Relaxed surfaces of SrAg3As2 (R-3m)

Miller indices refer to the conventional cell with roughly a = 4.5 Å, c = 25.9 Å. A slab's termination, or an adsorbate's site, needn't be the most stable one. Unless it was free, the lattice is the bulk crystal's, which may come from another functional.

A (01-12) slab (9 Ag, 6 As and 3 Sr atoms), relaxed in RPBE:
18
Lattice="4.5157 0 0 0 9.4489 0 0 0 26.5781" pbc="T T F"
Ag 0 1.17 8.455
As 2.258 0.077 8.858
Ag 2.258 2.593 9.615
Sr 0 7.319 9.624
As 2.258 5.064 10.182
Ag 0 4.285 11.272
Ag 2.258 9.269 11.485
As 0 8.495 12.679
Ag 0 1.487 13.289
Sr 2.258 6.212 13.289
As 0 3.929 13.899
Ag 2.258 3.154 15.094
Ag 0 8.138 15.306
As 2.258 7.36 16.397
Ag 2.258 0.382 16.963
Sr 0 5.105 16.954
As 2.258 2.898 17.72
Ag 0 1.804 18.123

A (01-12) slab with O added as an adsorbate (18 Ag, 12 As, 1 O and 6 Sr atoms), relaxed in RPBE with the first 20 atoms held:
37
Lattice="9.0314 0 0 0 9.4489 0 0 0 26.5781" pbc="T T F"
Ag 0 1.17 7.205
Ag 4.516 1.17 7.205
As 2.258 0.077 7.608
As 6.774 0.077 7.608
Ag 2.258 2.593 8.365
Ag 6.774 2.593 8.365
Sr 0 7.319 8.374
Sr 4.516 7.319 8.374
As 2.258 5.064 8.932
As 6.774 5.064 8.932
Ag 0 4.285 10.022
Ag 4.516 4.285 10.022
Ag 2.258 9.269 10.235
Ag 6.774 9.269 10.235
As 0 8.495 11.429
As 4.516 8.495 11.429
Ag 0 1.487 12.039
Ag 4.516 1.487 12.039
Sr 2.258 6.212 12.039
Sr 6.774 6.212 12.039
As 0.008 3.942 12.693
As 4.507 3.942 12.693
Ag 2.258 3.19 13.833
Ag 6.774 3.252 13.858
Ag 4.742 8.215 14.048
Ag 8.805 8.215 14.048
As 2.258 7.498 14.879
Ag 4.539 2.016 15.247
Ag 9.008 2.016 15.247
As 6.774 7.211 15.369
Ag 2.258 0.332 15.816
Ag 6.774 0.217 15.963
Sr 0.132 5.214 15.991
Sr 4.384 5.214 15.991
O 2.258 6.301 16.275
As 2.258 2.743 16.496
As 6.774 2.73 16.492

A (01-12) slab with O added as an adsorbate (18 Ag, 12 As, 1 O and 6 Sr atoms), relaxed in RPBE with the first 20 atoms held:
37
Lattice="9.0314 0 0 0 9.4489 0 0 0 26.5781" pbc="T T F"
Ag 0 1.17 7.205
Ag 4.516 1.17 7.205
As 2.258 0.077 7.608
As 6.774 0.077 7.608
Ag 2.258 2.593 8.365
Ag 6.774 2.593 8.365
Sr 0 7.319 8.374
Sr 4.516 7.319 8.374
As 2.258 5.064 8.932
As 6.774 5.064 8.932
Ag 0 4.285 10.022
Ag 4.516 4.285 10.022
Ag 2.258 9.269 10.235
Ag 6.774 9.269 10.235
As 0 8.495 11.429
As 4.516 8.495 11.429
Ag 0 1.487 12.039
Ag 4.516 1.487 12.039
Sr 2.258 6.212 12.039
Sr 6.774 6.212 12.039
As 0.002 3.95 12.661
As 4.514 3.95 12.661
Ag 2.258 0.045 13.409
Ag 2.258 2.958 13.649
Ag 6.774 3.183 13.783
Ag 4.635 7.995 14.114
Ag 8.913 7.995 14.114
Ag 0.012 1.755 15.096
Ag 4.503 1.755 15.096
As 2.258 7.494 15.147
As 6.774 7.044 15.249
Ag 6.774 0.037 15.877
Sr 0.174 4.99 15.863
Sr 4.342 4.99 15.863
As 6.774 2.546 16.348
As 2.258 2.246 16.403
O 2.258 4.06 16.688

A (01-12) slab with O2H added as an adsorbate (18 Ag, 12 As, 1 H, 2 O and 6 Sr atoms), relaxed in RPBE with the first 20 atoms held:
39
Lattice="9.0314 0 0 0 9.4489 0 0 0 26.5781" pbc="T T F"
Ag 0 1.17 7.205
Ag 4.516 1.17 7.205
As 2.258 0.077 7.608
As 6.774 0.077 7.608
Ag 2.258 2.593 8.365
Ag 6.774 2.593 8.365
Sr 0 7.319 8.374
Sr 4.516 7.319 8.374
As 2.258 5.064 8.932
As 6.774 5.064 8.932
Ag 0 4.285 10.022
Ag 4.516 4.285 10.022
Ag 2.258 9.269 10.235
Ag 6.774 9.269 10.235
As 0 8.495 11.429
As 4.516 8.495 11.429
Ag 0 1.487 12.039
Ag 4.516 1.487 12.039
Sr 2.258 6.212 12.039
Sr 6.774 6.212 12.039
As 0.036 3.92 12.702
As 4.549 3.935 12.729
Ag 2.293 3.191 13.967
Ag 6.784 3.365 13.999
Ag 4.756 8.548 14.004
Ag 8.534 8.654 14.013
As 2.104 8.466 14.395
O 2.124 6.637 14.548
As 6.681 7.457 15.335
Sr 0.317 5.546 15.948
Sr 4.003 5.733 15.927
Ag 6.692 0.515 15.95
Ag 0.412 1.36 15.951
Ag 3.346 0.512 16.08
As 7.39 2.977 16.516
As 2.422 2.865 16.617
Ag 4.956 2.576 17.087
O 2.148 6.15 17.405
H 2.158 5.96 18.355

A (01-12) slab with O2H added as an adsorbate (18 Ag, 12 As, 1 H, 2 O and 6 Sr atoms), relaxed in RPBE with the first 20 atoms held:
39
Lattice="9.0314 0 0 0 9.4489 0 0 0 26.5781" pbc="T T F"
Ag 0 1.17 7.205
Ag 4.516 1.17 7.205
As 2.258 0.077 7.608
As 6.774 0.077 7.608
Ag 2.258 2.593 8.365
Ag 6.774 2.593 8.365
Sr 0 7.319 8.374
Sr 4.516 7.319 8.374
As 2.258 5.064 8.932
As 6.774 5.064 8.932
Ag 0 4.285 10.022
Ag 4.516 4.285 10.022
Ag 2.258 9.269 10.235
Ag 6.774 9.269 10.235
As 0 8.495 11.429
As 4.516 8.495 11.429
Ag 0 1.487 12.039
Ag 4.516 1.487 12.039
Sr 2.258 6.212 12.039
Sr 6.774 6.212 12.039
As 0.021 3.937 12.711
As 4.537 3.935 12.709
Ag 6.799 3.312 13.917
Ag 2.284 3.424 13.923
As 6.82 8.405 14.003
Ag 0.658 8.642 13.968
Ag 3.885 8.647 13.965
O 6.796 6.658 14.585
Ag 4.532 2.626 15.48
Ag 0.046 2.723 15.507
Ag 6.848 0.731 15.776
As 2.274 7.746 15.757
Ag 2.274 0.811 16.157
Sr 4.948 5.958 16.151
Sr 8.597 6.018 16.199
As 2.303 3.357 16.61
As 6.795 3.099 16.699
O 6.745 6.624 17.584
H 6.723 6.83 18.528

A (01-12) slab with O2H added as an adsorbate (18 Ag, 12 As, 1 H, 2 O and 6 Sr atoms), relaxed in RPBE with the first 20 atoms held:
39
Lattice="9.0314 0 0 0 9.4489 0 0 0 26.5781" pbc="T T F"
Ag 0 1.17 7.205
Ag 4.516 1.17 7.205
As 2.258 0.077 7.608
As 6.774 0.077 7.608
Ag 2.258 2.593 8.365
Ag 6.774 2.593 8.365
Sr 0 7.319 8.374
Sr 4.516 7.319 8.374
As 2.258 5.064 8.932
As 6.774 5.064 8.932
Ag 0 4.285 10.022
Ag 4.516 4.285 10.022
Ag 2.258 9.269 10.235
Ag 6.774 9.269 10.235
As 0 8.495 11.429
As 4.516 8.495 11.429
Ag 0 1.487 12.039
Ag 4.516 1.487 12.039
Sr 2.258 6.212 12.039
Sr 6.774 6.212 12.039
As 4.562 3.95 12.686
As 8.948 3.936 12.699
Ag 2.268 3.002 13.352
Ag 6.7 3.092 13.912
Ag 0.044 8.129 14.076
Ag 4.553 8.052 14.056
Ag 0.077 1.922 15.031
As 2.303 7.227 15.148
As 6.808 7.248 15.145
Sr 4.572 5.079 15.738
Ag 2.255 0.195 15.853
Ag 6.908 0.203 15.872
Sr 0.033 5.167 15.92
As 2.244 2.75 16.411
As 6.952 2.709 16.541
Ag 4.595 1.762 16.585
O 1.645 2.871 18.244
H 8.785 3.263 18.29
O 0.537 3.866 18.306

A (01-12) slab (18 Ag, 12 As and 6 Sr atoms), relaxed in RPBE with the first 20 atoms held:
36
Lattice="9.0314 0 0 0 9.4489 0 0 0 26.5781" pbc="T T F"
Ag 0 1.17 7.205
Ag 4.516 1.17 7.205
As 2.258 0.077 7.608
As 6.774 0.077 7.608
Ag 2.258 2.593 8.365
Ag 6.774 2.593 8.365
Sr 0 7.319 8.374
Sr 4.516 7.319 8.374
As 2.258 5.064 8.932
As 6.774 5.064 8.932
Ag 0 4.285 10.022
Ag 4.516 4.285 10.022
Ag 2.258 9.269 10.235
Ag 6.774 9.269 10.235
As 0 8.495 11.429
As 4.516 8.495 11.429
Ag 0 1.487 12.039
Ag 4.516 1.487 12.039
Sr 2.258 6.212 12.039
Sr 6.774 6.212 12.039
As 0 3.936 12.654
As 4.516 3.937 12.653
Ag 2.258 3.15 13.788
Ag 6.774 3.151 13.789
Ag 0 8.074 14.072
Ag 4.516 8.068 14.071
Ag 0 1.88 15.206
Ag 4.516 1.886 15.202
As 2.258 7.179 15.158
As 6.774 7.179 15.158
Sr 0 5.086 15.806
Sr 4.516 5.086 15.808
Ag 2.258 0.142 15.855
Ag 6.773 0.141 15.856
As 6.773 2.649 16.422
As 2.258 2.65 16.421
